Relaxed structures from a DFT study of interstitial H in amorphous In-Ga-Sn-Zn oxide (In:Ga:Sn:Zn = 2:1:1:2)

They can include metastable forms and reference structures, such as a clean host or a free molecule. Learned potentials proposed many of the starting structures, and made any amorphous part.

A periodic cell (Ga10HIn20O85Sn10Zn20, charge +1), relaxed in HSE06:
146
Lattice="12.0614 0 0 0 12.0614 0 0 0 12.0614" pbc="T T T"
O 2.025 2.805 0.147
O 10.252 9.533 0.055
O 5.013 10.411 0.097
In 5.42 1.617 0.152
O 7.22 2.684 0.168
Sn 0.159 10.19 0.231
O 0.527 8.152 0.274
O 2.605 5.684 0.505
O 3.566 0.568 0.551
O 3.746 8.022 0.664
O 11.255 2.976 0.882
Ga 2.06 7.385 0.915
In 1.052 4.419 0.989
O 6.626 7.92 1.035
Zn 6.635 10.124 1.071
O 6.559 5.091 1.238
Zn 11.557 1.131 1.487
O 6.266 0.234 1.6
Zn 8.318 0.162 1.824
O 4.697 2.86 1.782
Zn 4.013 10.987 1.816
Sn 2.839 2.045 1.858
O 9.939 7.339 1.959
Ga 4.998 7.975 1.982
Zn 7.384 3.373 2.073
In 7.943 6.462 2.059
Zn 9.68 9.294 2.09
Ga 10.451 3.908 2.211
O 11.913 10 2.241
O 7.997 10.26 2.33
O 8.845 4.598 2.446
Zn 4.972 4.677 2.396
O 11.79 5.133 2.428
O 1.193 1.04 2.503
O 1.649 7.415 2.711
O 10.083 0.581 2.775
O 2.125 3.727 2.757
O 5.07 9.532 2.957
O 4.434 6.58 3.116
O 2.494 10.448 3.149
O 3.747 0.661 3.171
O 7.746 1.777 3.256
Ga 1.229 9.154 3.346
In 5.814 0.816 3.543
In 11.44 6.734 3.583
Zn 10.894 11.112 3.592
O 10.748 3.034 3.834
O 7.27 7.325 3.84
Sn 1.991 0.111 4.117
O 6.081 4.566 4.098
O 9.592 9.767 4.136
Ga 9.412 1.716 4.183
Ga 2.643 6.633 4.273
In 7.424 9.465 4.322
In 0.823 3.653 4.38
O 0.002 8.456 4.538
O 1.055 5.759 4.825
Sn 5.699 6.406 4.853
O 2.594 8.41 4.942
O 6.034 11.132 4.915
O 0.292 11.387 4.866
O 1.827 1.91 5.044
In 4.204 9.787 5.013
O 10.156 6.101 5.194
O 5.262 1.883 5.289
Zn 9.915 4.17 5.339
O 3.823 5.787 5.488
O 8.548 2.881 5.643
Zn 10.47 8.918 5.57
O 5.688 8.301 5.659
O 10.076 0.84 5.75
In 6.532 3.465 5.845
O 3.065 11.538 5.773
O 11.729 3.851 6.166
In 3.402 1.949 6.335
Zn 1.242 8.386 6.325
O 8.422 8.717 6.295
Zn 8.557 6.733 6.367
Ga 11.596 12.046 6.385
Zn 5.986 0.283 6.502
O 6.863 5.637 6.464
In 11.614 5.932 6.892
O 8.025 11.597 6.915
O 11.409 8.024 7.06
O 10.757 10.533 7.11
Sn 8.892 1.321 7.372
O 2.167 3.268 7.418
In 3.133 5.128 7.42
O 3.912 9.378 7.355
Ga 8.923 10.105 7.385
O 6.968 1.849 7.472
O 5.021 3.899 7.554
O 1.644 6.664 7.623
O 4.409 0.795 7.745
O 0.35 0.914 7.69
In 5.736 8.506 7.828
Sn 0.14 2.931 7.934
O 9.513 5.884 7.864
In 3.018 11.194 7.932
O 1.388 9.682 8.003
H 7.047 11.107 7.957
O 10.096 2.69 8.096
O 4.513 6.576 8.227
Zn 2.881 8.081 8.411
O 6.349 10.524 8.361
Sn 6.185 5.497 8.477
O 11.86 4.819 8.637
Sn 11.575 9.32 8.649
O 7.217 7.264 8.716
Zn 9.213 4.267 8.887
In 5.529 2.248 8.961
O 9.393 9.381 9.039
Zn 9.306 7.248 9.227
O 9.107 0.357 9.335
O 7.167 3.979 9.283
O 2.537 4.626 9.781
In 0.891 6.144 9.807
O 11.381 7.659 9.803
O 2.179 0.909 9.875
O 3.835 10.947 9.864
O 0.336 2.604 9.954
O 5.319 8.755 10.036
Zn 0.201 0.613 10.108
O 11.475 10.744 10.071
O 2.572 7.466 10.24
Sn 5.823 10.783 10.316
O 6.329 0.706 10.411
Ga 2.429 2.771 10.393
O 4.359 2.702 10.586
O 5.816 5.827 10.62
O 9.283 3.619 10.73
Sn 9.406 10.776 10.68
In 8.468 1.709 10.856
In 3.809 5.856 10.892
Zn 11.149 3.654 11.033
In 6.894 7.748 10.979
O 8.794 6.856 11.12
Zn 3.59 9.101 11.099
O 7.56 9.99 11.082
Ga 2.797 11.851 11.156
Zn 7.146 4.484 11.409
O 11.887 5.458 11.55
O 2.082 10.288 11.782
In 10.699 7.252 11.947
O 0.055 0.096 12.05
O 9.122 0.166 12.056

A periodic cell (Ga10HIn20O85Sn10Zn20, charge -1), relaxed in r2SCAN:
146
Lattice="12.0614 0 0 0 12.0614 0 0 0 12.0614" pbc="T T T"
O 0.106 0.134 0.031
O 4.991 10.51 0.001
In 5.447 1.529 0.118
O 2.018 2.854 0.127
Sn 0.103 10.191 0.132
O 7.234 2.683 0.188
O 0.442 8.15 0.249
O 2.772 5.859 0.444
O 3.505 0.535 0.526
O 11.277 2.972 0.908
Ga 1.992 7.46 0.897
O 3.464 8.508 0.922
In 1.212 4.551 0.982
O 6.386 8.025 1.143
Zn 6.555 10.172 1.085
O 6.417 5.058 1.424
Zn 11.563 1.139 1.519
O 6.324 0.187 1.566
O 4.74 2.803 1.699
Zn 3.873 10.88 1.743
Zn 8.36 0.16 1.762
Sn 2.881 2.054 1.813
In 7.92 6.515 1.954
O 10.074 7.36 2.057
Ga 4.815 8.058 2.069
Zn 9.715 9.285 2.075
Zn 7.324 3.408 2.17
Ga 10.458 3.942 2.199
O 11.776 10.025 2.16
O 8.015 10.231 2.273
Zn 4.774 4.623 2.438
O 8.848 4.634 2.409
O 11.918 5.038 2.521
O 1.159 1.301 2.614
O 10.097 0.557 2.747
O 2.394 3.873 2.724
O 1.521 7.426 2.708
O 2.293 10.563 2.931
O 4.967 9.616 3.038
O 3.766 0.638 3.119
O 7.769 1.763 3.22
O 4.313 6.632 3.172
Ga 1.124 9.219 3.246
In 5.862 0.661 3.535
In 11.45 6.779 3.553
Zn 10.86 11.103 3.633
O 10.763 3.032 3.8
O 7.319 7.267 3.889
Sn 2.033 0.162 4.109
Ga 9.434 1.72 4.142
O 5.931 4.494 4.111
In 0.888 3.617 4.213
O 9.571 9.762 4.152
Ga 2.641 6.734 4.312
In 7.461 9.444 4.327
O 11.991 8.583 4.529
O 1.079 5.813 4.812
O 0.338 11.371 4.824
Sn 5.672 6.365 4.859
O 2.549 8.527 4.896
O 6.085 11.028 4.946
O 2.001 1.987 5.04
In 4.262 9.773 5.123
O 5.424 1.706 5.251
O 10.246 6.044 5.262
Zn 10.038 4.104 5.418
O 8.606 2.872 5.6
O 3.786 5.878 5.561
O 10.239 0.927 5.686
O 5.655 8.222 5.74
Zn 10.346 9.042 5.72
O 3.055 11.478 5.723
In 6.568 3.38 5.809
O 11.901 3.821 6.071
Zn 8.574 6.681 6.145
Zn 1.102 8.844 6.14
In 3.602 2.066 6.325
O 8.393 8.674 6.35
O 6.833 5.593 6.41
Ga 11.645 12.012 6.371
Zn 6.174 0.121 6.63
O 8.145 11.632 6.621
In 12.015 5.977 6.659
O 11.435 7.999 7.045
O 10.743 10.565 7.07
Sn 8.964 1.28 7.302
O 4.888 3.593 7.254
O 3.856 9.402 7.39
O 7.068 1.874 7.5
O 2.223 3.241 7.537
In 3.313 5.08 7.489
O 0.542 0.85 7.612
Ga 8.324 10.092 7.587
O 4.495 0.727 7.7
O 1.771 6.58 7.7
Sn 0.242 2.883 7.85
O 8.862 5.685 7.907
In 5.605 8.395 7.933
O 1.329 9.805 7.899
In 2.933 11.344 7.895
O 10.245 2.629 8.002
Zn 2.632 8.246 8.347
O 6.553 10.329 8.267
O 4.823 6.317 8.378
O 11.73 4.895 8.487
Sn 6.756 5.559 8.525
Sn 11.493 9.425 8.584
In 5.527 2.255 8.919
Zn 9.773 4.345 8.916
O 7.326 7.466 8.951
O 9.37 9.392 9.017
Zn 9.363 7.251 9.113
O 9.059 0.338 9.256
O 6.919 3.842 9.473
O 2.171 0.906 9.819
O 2.534 4.661 9.789
In 0.873 6.167 9.752
O 11.53 7.812 9.771
O 3.879 10.987 9.756
O 0.385 2.654 9.907
O 11.437 10.854 10.05
O 5.246 8.716 10.1
Zn 0.216 0.657 10.163
H 9.831 6.152 10.233
O 2.6 7.539 10.172
Sn 5.853 10.754 10.177
O 6.351 0.691 10.358
Ga 2.434 2.789 10.352
O 4.325 2.64 10.567
O 9.419 3.556 10.617
Sn 9.369 10.818 10.645
In 8.412 1.774 10.744
In 3.915 5.949 10.665
O 5.93 5.928 10.788
Zn 11.231 3.596 11.132
In 6.896 7.816 11.127
Zn 3.571 9.118 11.102
O 7.539 10 11.087
Ga 2.842 11.839 11.072
O 1.974 10.286 11.488
Zn 6.859 4.462 11.6
O 11.98 5.448 11.554
In 10.597 7.207 11.87
O 9.123 0.236 11.992
O 8.514 6.827 11.992
O 10.199 9.517 12.026

A periodic cell (Ga10HIn20O85Sn10Zn20, charge -1), relaxed in HSE06:
146
Lattice="12.0614 0 0 0 12.0614 0 0 0 12.0614" pbc="T T T"
O 0.063 0.13 0.007
In 5.439 1.506 0.119
O 2.026 2.858 0.14
Sn 0.09 10.2 0.106
O 7.211 2.67 0.16
O 0.428 8.166 0.238
O 2.729 5.856 0.449
O 3.503 0.538 0.522
O 11.298 2.99 0.924
Ga 1.969 7.46 0.893
O 3.455 8.484 0.91
In 1.2 4.538 0.993
O 6.364 8.022 1.148
Zn 6.545 10.158 1.093
O 6.439 5.037 1.432
Zn 11.585 1.144 1.516
O 6.322 0.184 1.572
O 4.725 2.796 1.688
Zn 3.864 10.89 1.746
Zn 8.368 0.138 1.767
Sn 2.88 2.048 1.816
In 7.916 6.507 1.952
Zn 7.38 3.379 2.115
O 10.086 7.356 2.072
Ga 4.797 8.054 2.071
Zn 9.729 9.281 2.073
O 11.771 10.046 2.132
Ga 10.485 3.949 2.224
O 8.018 10.217 2.269
O 8.868 4.631 2.372
Zn 4.82 4.597 2.462
O 11.93 5.051 2.538
O 1.184 1.264 2.606
O 10.103 0.571 2.746
O 2.365 3.84 2.731
O 1.515 7.445 2.703
O 2.284 10.564 2.939
O 4.944 9.618 3.024
O 3.776 0.633 3.118
O 7.772 1.754 3.211
O 4.313 6.64 3.189
Ga 1.105 9.229 3.206
In 5.866 0.655 3.532
In 11.459 6.784 3.567
Zn 10.874 11.121 3.632
O 10.779 3.03 3.816
O 7.295 7.28 3.87
Sn 2.053 0.155 4.113
Ga 9.431 1.727 4.142
O 5.917 4.511 4.145
O 9.575 9.782 4.149
In 0.909 3.623 4.237
Ga 2.65 6.75 4.325
In 7.486 9.441 4.314
O 11.99 8.606 4.501
O 1.089 5.828 4.814
O 0.347 11.407 4.833
Sn 5.672 6.376 4.872
O 2.563 8.528 4.905
O 6.108 11.012 4.922
O 2.033 1.977 5.034
In 4.281 9.751 5.102
O 5.44 1.697 5.251
O 10.26 6.04 5.278
Zn 10.062 4.087 5.445
O 8.597 2.884 5.577
O 3.794 5.889 5.572
O 10.199 0.907 5.688
Zn 10.353 9.069 5.721
O 3.072 11.439 5.71
In 6.573 3.379 5.804
O 5.66 8.217 5.755
O 11.932 3.835 6.075
Zn 1.101 8.908 6.106
Zn 8.594 6.679 6.169
In 3.61 2.077 6.331
O 8.408 8.673 6.342
O 6.845 5.599 6.411
Ga 11.639 12.04 6.373
Zn 6.18 0.141 6.602
In 12.036 5.993 6.66
O 8.13 11.631 6.667
O 11.475 8.016 7.02
O 10.775 10.57 7.065
O 4.894 3.583 7.245
Sn 8.963 1.272 7.318
O 3.855 9.363 7.395
O 7.085 1.897 7.51
O 2.224 3.262 7.515
In 3.326 5.08 7.488
O 0.501 0.893 7.619
Ga 8.293 10.07 7.595
O 4.495 0.728 7.683
O 1.775 6.548 7.72
O 10.242 2.647 7.943
Sn 0.249 2.908 7.859
O 8.851 5.7 7.941
O 1.342 9.816 7.898
In 3 11.287 7.868
In 5.59 8.38 7.954
Zn 2.601 8.226 8.347
O 6.538 10.298 8.281
O 4.836 6.309 8.367
O 11.72 4.904 8.476
Sn 6.755 5.569 8.508
Sn 11.504 9.425 8.568
In 5.532 2.254 8.917
Zn 9.759 4.323 8.901
O 7.308 7.456 8.976
O 9.374 9.398 9.003
Zn 9.361 7.258 9.145
O 9.074 0.346 9.261
O 6.879 3.879 9.474
O 11.534 7.812 9.739
O 2.167 0.928 9.843
O 2.531 4.65 9.802
In 0.857 6.153 9.756
O 3.885 11.001 9.752
O 0.379 2.67 9.9
O 11.432 10.836 10.036
Zn 0.215 0.661 10.139
O 5.236 8.721 10.109
O 2.583 7.53 10.178
Sn 5.853 10.744 10.184
H 9.842 6.166 10.288
O 6.345 0.677 10.352
Ga 2.44 2.787 10.372
O 4.335 2.62 10.562
O 9.425 3.504 10.589
Sn 9.367 10.805 10.633
In 3.875 5.95 10.688
In 8.408 1.748 10.756
O 5.87 5.947 10.832
Zn 11.222 3.6 11.142
In 6.867 7.808 11.143
Zn 3.56 9.122 11.109
O 7.539 9.994 11.066
Ga 2.844 11.845 11.065
O 1.967 10.303 11.496
Zn 6.78 4.446 11.586
O 11.978 5.453 11.561
In 10.593 7.212 11.885
O 9.101 0.209 11.98
O 8.508 6.882 12.018
O 10.202 9.519 12.007
O 4.99 10.517 12.058

A periodic cell (Ga10HIn20O85Sn10Zn20, charge -1), relaxed in r2SCAN:
146
Lattice="12.0614 0 0 0 12.0614 0 0 0 12.0614" pbc="T T T"
O 9.082 0.188 0.013
O 2.023 2.819 0.146
O 10.245 9.55 0.095
O 5.106 10.452 0.058
In 5.42 1.667 0.182
O 7.246 2.698 0.229
Sn 0.167 10.198 0.249
O 0.525 8.137 0.303
O 3.566 0.576 0.573
O 2.675 5.707 0.627
O 3.706 8.18 0.772
O 11.26 2.961 0.86
In 1.056 4.45 0.971
Ga 2.074 7.421 0.975
O 6.614 7.932 1.005
Zn 6.742 10.037 0.956
O 6.535 5.112 1.216
Zn 11.515 1.101 1.474
O 6.137 0.278 1.717
Zn 8.245 0.202 1.832
O 4.65 2.926 1.766
Zn 4.314 11.12 1.842
Sn 2.815 2.049 1.877
O 9.893 7.367 1.925
Ga 5.012 8.02 2.017
Zn 7.334 3.408 2.148
In 7.913 6.483 2.066
Zn 9.627 9.305 2.143
Ga 10.428 3.915 2.161
O 11.978 10.057 2.264
O 7.974 10.32 2.311
O 8.829 4.615 2.426
Zn 4.917 4.73 2.355
O 11.759 5.162 2.373
O 1.153 1.027 2.49
O 10.094 0.5 2.768
O 2.09 3.742 2.763
O 1.637 7.403 2.775
O 5.166 9.58 2.98
O 4.436 6.579 3.076
O 3.708 0.697 3.216
O 7.782 1.755 3.255
O 2.553 10.401 3.302
In 11.364 6.751 3.541
Ga 1.201 9.151 3.467
Zn 10.844 11.015 3.649
In 5.797 0.869 3.701
O 10.746 3.017 3.762
O 7.267 7.35 3.866
O 6.136 4.549 4.041
Sn 1.927 0.106 4.122
Ga 9.471 1.651 4.157
O 9.477 9.738 4.202
Ga 2.561 6.619 4.344
In 7.284 9.557 4.334
In 0.783 3.631 4.372
O 11.872 8.482 4.452
Sn 5.663 6.373 4.814
O 0.97 5.751 4.892
O 0.269 11.299 4.897
O 2.47 8.396 5.022
In 4.084 9.844 5.001
O 5.859 11.197 5.008
O 1.74 1.895 5.068
O 10.168 5.951 5.114
O 5.174 2.048 5.277
Zn 9.93 4.082 5.323
O 3.762 5.653 5.42
O 5.36 8.2 5.54
O 8.536 2.856 5.64
O 10.315 1.053 5.745
Zn 10.412 8.922 5.677
O 2.977 11.635 5.849
In 6.516 3.482 5.894
O 11.718 3.782 6.161
In 3.388 1.837 6.319
Zn 8.611 6.628 6.256
O 6.893 5.643 6.437
O 7.581 9.205 6.424
Ga 11.588 11.976 6.437
H 9.348 8.015 6.541
O 8.146 11.862 6.525
Zn 1.463 8.447 6.622
Zn 6.143 0.024 6.833
In 11.647 5.935 6.808
O 11.658 8.03 7.069
O 10.587 10.532 7.081
Sn 8.922 1.448 7.281
In 3.166 5.096 7.436
O 3.934 9.462 7.407
O 6.976 1.943 7.535
O 2.215 3.195 7.468
Ga 8.48 10.363 7.545
O 5.047 3.963 7.629
In 5.908 8.665 7.626
O 1.813 6.711 7.73
O 4.455 0.785 7.801
O 0.335 0.85 7.78
Sn 0.167 2.913 7.928
O 9.557 5.82 7.851
In 2.948 11.26 8.017
O 4.594 6.622 8.109
O 1.319 9.866 8.061
O 10.126 2.715 8.182
O 6.604 10.682 8.346
Sn 6.227 5.55 8.49
O 11.975 4.848 8.568
Zn 3.235 8.025 8.553
Sn 11.471 9.383 8.593
O 7.262 7.298 8.723
Zn 9.236 4.3 8.95
In 5.52 2.283 8.986
O 9.316 9.425 9.016
Zn 9.292 7.263 9.142
O 9.068 0.328 9.301
O 7.214 4.037 9.347
O 2.529 4.628 9.801
In 0.922 6.238 9.756
O 11.334 7.704 9.794
O 2.197 0.904 9.87
O 3.872 10.989 9.899
Zn 0.2 0.59 10.042
O 0.359 2.609 9.962
O 5.32 8.786 9.962
O 11.44 10.763 10.079
Sn 5.878 10.817 10.22
O 2.667 7.447 10.332
Ga 2.408 2.774 10.38
O 6.341 0.771 10.455
O 4.349 2.768 10.621
O 5.814 5.849 10.623
Sn 9.407 10.793 10.684
In 8.437 1.718 10.823
O 9.3 3.635 10.787
In 6.895 7.757 10.913
Zn 11.177 3.658 11.023
In 3.823 5.746 10.975
O 8.787 6.814 11.087
Zn 3.662 9.137 11.137
O 7.578 9.967 11.094
Ga 2.798 11.855 11.182
Zn 7.227 4.516 11.43
O 11.919 5.473 11.504
O 2.069 10.272 11.716
In 10.683 7.269 11.913
O 0.081 0.12 12.026

A periodic cell (Ga10HIn20O85Sn10Zn20, charge -1), relaxed in HSE06:
146
Lattice="12.0614 0 0 0 12.0614 0 0 0 12.0614" pbc="T T T"
O 9.051 0.166 0.002
O 10.257 9.557 0.081
O 5.127 10.46 0.052
In 5.406 1.659 0.179
O 7.223 2.684 0.204
O 2.023 2.823 0.158
O 0.519 8.146 0.325
Sn 0.163 10.199 0.258
O 3.564 0.579 0.57
O 2.655 5.714 0.625
O 3.702 8.173 0.777
O 11.275 2.976 0.877
Zn 6.77 9.993 0.925
In 1.055 4.452 0.972
Ga 2.069 7.425 0.987
O 6.61 7.912 0.991
O 6.552 5.098 1.223
Zn 11.535 1.11 1.479
O 6.133 0.299 1.73
Zn 8.244 0.185 1.836
O 4.629 2.926 1.754
Zn 4.363 11.138 1.833
Sn 2.811 2.043 1.879
O 9.875 7.362 1.916
Ga 5.016 8.014 2.014
Zn 7.374 3.383 2.107
In 7.909 6.474 2.074
Zn 9.636 9.297 2.149
Ga 10.45 3.931 2.176
O 11.757 5.199 2.347
O 11.972 10.06 2.265
O 7.968 10.306 2.306
O 8.841 4.611 2.405
Zn 4.946 4.715 2.375
O 1.173 1.005 2.49
O 10.094 0.515 2.766
O 2.054 3.717 2.76
O 1.657 7.415 2.788
O 5.156 9.578 2.968
O 4.462 6.578 3.072
O 3.713 0.696 3.214
O 7.782 1.755 3.258
O 2.537 10.395 3.331
Ga 1.188 9.148 3.473
In 11.343 6.739 3.552
In 5.795 0.873 3.709
Zn 10.853 11.036 3.653
O 10.756 3.029 3.772
O 7.25 7.355 3.853
Sn 1.941 0.101 4.126
Ga 9.47 1.661 4.149
O 6.12 4.559 4.074
O 9.478 9.756 4.194
In 7.296 9.56 4.327
In 0.801 3.623 4.395
Ga 2.538 6.633 4.366
O 11.85 8.469 4.433
Sn 5.653 6.382 4.813
O 0.958 5.745 4.893
O 0.272 11.332 4.901
O 2.462 8.402 5.037
In 4.085 9.836 4.968
O 5.867 11.191 4.988
O 1.775 1.892 5.055
O 10.166 5.938 5.127
O 5.187 2.037 5.293
Zn 9.95 4.06 5.355
O 3.754 5.671 5.417
O 5.354 8.203 5.535
O 8.522 2.862 5.646
O 10.286 1.046 5.738
Zn 10.41 8.934 5.677
O 2.994 11.623 5.846
In 6.51 3.488 5.903
O 11.738 3.778 6.166
In 3.394 1.831 6.322
Zn 8.615 6.619 6.276
O 6.88 5.652 6.442
O 7.576 9.225 6.411
Ga 11.578 11.993 6.437
H 9.354 8.019 6.571
O 8.139 11.873 6.556
Zn 1.491 8.449 6.66
Zn 6.142 0.016 6.827
In 11.637 5.946 6.81
O 11.676 8.032 7.074
O 10.597 10.535 7.077
Sn 8.912 1.461 7.277
O 2.221 3.206 7.443
In 3.17 5.094 7.429
O 3.941 9.435 7.42
Ga 8.476 10.364 7.547
O 6.982 1.964 7.557
O 5.053 3.96 7.633
In 5.917 8.669 7.606
O 1.837 6.711 7.746
O 4.449 0.779 7.794
O 0.322 0.881 7.765
Sn 0.175 2.925 7.931
O 9.561 5.818 7.871
In 2.98 11.225 8.003
O 10.127 2.72 8.149
O 4.593 6.599 8.105
O 1.318 9.892 8.061
O 6.591 10.666 8.347
O 11.999 4.86 8.544
Sn 6.221 5.553 8.485
Zn 3.273 7.999 8.585
Sn 11.479 9.392 8.584
O 7.238 7.302 8.713
In 5.505 2.268 8.98
Zn 9.223 4.283 8.952
O 9.324 9.434 9.003
Zn 9.294 7.283 9.132
O 9.062 0.323 9.306
O 7.208 4.071 9.358
O 2.532 4.622 9.815
In 0.921 6.239 9.751
O 11.36 7.725 9.79
O 2.189 0.913 9.892
O 3.878 10.995 9.896
Zn 0.202 0.592 10.04
O 0.359 2.619 9.952
O 5.314 8.785 9.977
O 11.426 10.769 10.059
Sn 5.88 10.807 10.217
O 2.655 7.443 10.347
Ga 2.409 2.774 10.398
O 6.326 0.757 10.451
O 4.352 2.745 10.613
O 5.783 5.857 10.624
Sn 9.413 10.79 10.675
In 8.421 1.692 10.82
O 9.307 3.575 10.77
In 6.89 7.747 10.898
Zn 11.175 3.652 11.036
In 3.8 5.76 10.98
O 8.799 6.856 11.065
O 7.583 9.959 11.067
Zn 3.665 9.148 11.162
Ga 2.804 11.854 11.178
Zn 7.161 4.497 11.421
O 11.918 5.48 11.494
O 2.054 10.284 11.712
In 10.688 7.28 11.904
O 0.041 0.104 12.024

A periodic cell (Ga10HIn20O85Sn10Zn20, charge -1), relaxed in r2SCAN:
146
Lattice="12.0614 0 0 0 12.0614 0 0 0 12.0614" pbc="T T T"
O 10.244 9.606 0.03
O 5.029 10.429 0.024
O 1.928 2.811 0.138
In 5.443 1.548 0.166
O 0.529 8.175 0.238
Sn 0.159 10.239 0.152
O 2.728 5.777 0.449
O 7.304 2.54 0.516
O 3.52 0.532 0.562
O 3.655 8.29 0.833
O 11.277 2.986 0.926
Ga 2.068 7.429 0.9
In 1.137 4.529 0.973
Zn 6.664 10.193 0.976
O 6.625 7.941 1.078
O 6.496 5.104 1.424
Zn 11.576 1.139 1.49
O 4.629 2.934 1.618
O 6.138 0.151 1.67
Zn 8.302 0.32 1.744
Sn 2.828 2.062 1.818
Zn 4.113 10.995 1.794
O 9.954 7.403 1.931
In 7.977 6.492 2.012
Ga 4.998 7.997 2.019
Zn 9.671 9.372 2
Ga 10.451 3.966 2.195
O 11.986 10.059 2.175
O 8.019 10.37 2.235
Zn 7.315 3.425 2.369
Zn 4.804 4.673 2.405
O 11.791 5.213 2.355
O 1.177 1.143 2.576
O 8.851 4.648 2.557
O 10.138 0.565 2.747
O 2.208 3.825 2.748
O 1.606 7.424 2.706
O 4.404 6.584 3.141
O 5.2 9.495 3.057
O 2.575 10.493 3.08
O 3.777 0.766 3.187
O 7.805 1.684 3.281
Ga 1.276 9.222 3.288
In 11.468 6.856 3.505
In 5.862 0.723 3.635
Zn 10.944 11.091 3.559
O 10.802 3.057 3.787
O 7.364 7.32 3.88
O 9.605 9.739 4.024
Sn 2.073 0.144 4.133
O 5.995 4.424 4.074
Ga 9.495 1.693 4.17
In 7.416 9.579 4.209
In 0.861 3.607 4.33
Ga 2.635 6.661 4.311
O 12.034 8.609 4.491
O 1.026 5.8 4.808
O 0.361 11.367 4.828
Sn 5.684 6.301 4.861
O 2.569 8.444 4.928
O 6.024 11.054 4.978
O 1.951 1.947 5.094
O 10.208 6.117 5.107
In 4.251 9.735 5.107
O 5.442 1.766 5.342
Zn 9.948 4.192 5.294
O 3.784 5.756 5.516
O 8.621 2.879 5.597
Zn 8.481 6.947 5.563
O 10.269 0.956 5.726
O 5.599 8.144 5.728
Zn 10.365 9.127 5.656
O 3.064 11.457 5.765
In 6.601 3.442 5.937
O 11.778 3.862 6.102
Zn 1.127 8.71 6.187
O 8.36 8.82 6.215
O 7.078 5.655 6.255
In 3.589 2.072 6.359
Ga 11.658 12.003 6.373
O 8.112 11.706 6.612
Zn 6.154 0.144 6.665
In 11.843 5.979 6.697
O 11.421 8.03 6.985
O 10.727 10.566 7.048
Sn 8.958 1.322 7.324
O 4.857 3.607 7.348
H 8.578 5.802 7.437
O 3.872 9.357 7.401
O 2.155 3.249 7.481
In 3.226 5.075 7.498
Ga 8.303 10.142 7.544
O 7.075 1.949 7.567
O 4.481 0.696 7.722
O 0.437 0.853 7.691
O 1.687 6.6 7.666
O 9.462 5.905 7.832
Sn 0.189 2.898 7.863
In 5.64 8.315 7.891
O 1.311 9.743 7.941
In 2.948 11.27 7.923
O 10.2 2.673 8.06
O 6.54 10.306 8.245
Zn 2.671 8.197 8.366
O 11.752 4.858 8.54
O 4.653 6.327 8.45
Sn 11.441 9.381 8.562
Sn 6.513 5.316 8.753
O 7.286 7.324 8.841
In 5.473 2.135 8.999
Zn 9.755 4.359 8.967
O 9.33 9.465 8.992
Zn 9.263 7.362 9.225
O 9.065 0.391 9.275
In 0.858 6.15 9.743
O 11.311 7.687 9.736
O 2.166 0.836 9.793
O 2.499 4.634 9.786
O 3.873 10.922 9.796
O 0.39 2.618 9.91
Zn 0.209 0.595 10.034
O 6.872 3.37 9.998
O 11.455 10.777 10.04
O 5.27 8.665 10.083
O 2.527 7.543 10.201
Sn 5.862 10.696 10.168
O 6.291 0.601 10.43
Ga 2.373 2.756 10.372
O 4.225 2.553 10.606
In 8.323 1.882 10.747
O 9.43 3.666 10.685
In 3.853 5.95 10.682
Sn 9.378 10.882 10.651
O 5.894 5.828 10.815
In 6.933 7.749 11.023
Zn 11.247 3.544 11.127
Zn 3.593 9.115 11.106
O 7.574 9.971 11.082
Ga 2.866 11.85 11.095
O 8.848 6.891 11.159
O 11.932 5.461 11.511
O 2.051 10.298 11.62
Zn 6.774 4.289 11.742
In 10.732 7.264 11.921
O 0.056 0.163 12.014
O 9.052 0.295 11.979
